Relaxed surfaces of Cu3Sn (Pm-3m)

Miller indices refer to the conventional cell with roughly a = 3.8 Å. A slab's termination, or an adsorbate's site, needn't be the most stable one. Unless it was free, the lattice is the bulk crystal's, which may come from another functional.

A (111) slab (12 Cu and 4 Sn atoms), relaxed in r2SCAN:
16
Lattice="5.4148 0 0 2.7074 4.6893 0 0 0 20.9117" pbc="T T F"
Sn 0 0 6.866
Cu 2.707 0.091 7.267
Cu 1.433 2.299 7.267
Cu 3.982 2.299 7.267
Sn 5.415 3.126 9.345
Cu 1.309 0.756 9.358
Cu 4.106 0.756 9.358
Cu 2.707 3.178 9.358
Cu 5.415 1.512 11.554
Sn 2.707 1.563 11.567
Cu 4.016 3.934 11.554
Cu 6.813 3.934 11.554
Cu 4.14 2.39 13.645
Cu 6.69 2.39 13.645
Cu 5.415 4.598 13.645
Sn 0 0 14.046

A (111) slab with S added as an adsorbate (12 Cu, 1 S and 4 Sn atoms), relaxed in r2SCAN with the first 8 atoms held:
17
Lattice="5.4148 0 0 2.7074 4.6893 0 0 0 20.9117" pbc="T T F"
Sn 0 0 5.616
Cu 2.707 0.091 6.017
Cu 1.433 2.299 6.017
Cu 3.982 2.299 6.017
Cu 1.309 0.756 8.108
Cu 4.106 0.756 8.108
Sn 5.415 3.126 8.095
Cu 2.707 3.178 8.108
Sn 2.707 1.563 10.247
Cu 5.415 1.538 10.33
Cu 4.039 3.92 10.33
Cu 6.79 3.92 10.33
Cu 4.151 2.397 12.439
Cu 6.678 2.397 12.439
Cu 5.415 4.585 12.439
Sn 0 0 12.683
S 2.707 1.563 13.961

A (111) slab with S added as an adsorbate (12 Cu, 1 S and 4 Sn atoms), relaxed in r2SCAN with the first 8 atoms held:
17
Lattice="5.4148 0 0 2.7074 4.6893 0 0 0 20.9117" pbc="T T F"
Sn 0 0 5.616
Cu 2.707 0.091 6.017
Cu 1.433 2.299 6.017
Cu 3.982 2.299 6.017
Cu 1.309 0.756 8.108
Cu 4.106 0.756 8.108
Sn 5.415 3.126 8.095
Cu 2.707 3.178 8.108
Sn 2.707 1.525 10.213
Cu 5.415 1.57 10.328
Cu 3.98 3.893 10.33
Cu 6.85 3.893 10.33
Cu 5.415 4.499 12.26
Cu 4.127 2.242 12.44
Cu 6.702 2.242 12.44
Sn 2.707 4.657 12.79
S 2.707 2.578 14.165
